Relaxed surfaces of Ti2WIn (Fm-3m)

Miller indices refer to the conventional cell with roughly a = 6.5 Å. A slab's termination, or an adsorbate's site, needn't be the most stable one. Unless it was free, the lattice is the bulk crystal's, which may come from another functional.

A (110) slab with CO added as an adsorbate (CIn8OTi16W8), relaxed in RPBE with the first 16 atoms held:
34
Lattice="4.6461 6.5706 0 -4.6461 6.5706 0 0 0 21.7092" pbc="T T F"
In 0 3.285 5.872
In 0 9.856 5.872
W 0 0 6.25
Ti -2.323 5.016 6.229
Ti 2.323 5.016 6.229
W 0 6.571 6.25
Ti -2.323 8.125 6.229
Ti 2.323 8.125 6.229
Ti 0 1.606 8.322
Ti 0 4.965 8.322
Ti 0 8.176 8.322
Ti 0 11.536 8.322
W -2.323 3.285 8.376
W 2.323 3.285 8.376
In -2.323 6.571 8.641
In 2.323 6.571 8.641
In 0.009 3.285 10.583
In -0.012 9.856 10.624
W 0 0.002 10.804
W 0 6.568 10.804
Ti -2.331 4.89 10.874
Ti 2.323 4.92 10.867
Ti -2.323 8.221 10.867
Ti 2.315 8.252 10.874
Ti -0.052 1.654 12.983
Ti -0.052 4.916 12.983
Ti 0.046 8.239 12.993
W -2.29 9.856 13.048
W 2.238 9.856 12.965
Ti 0.046 11.472 12.993
In 2.325 6.525 13.337
In -2.322 6.616 13.337
C 0.768 3.285 14.175
O -0.535 3.285 14.438
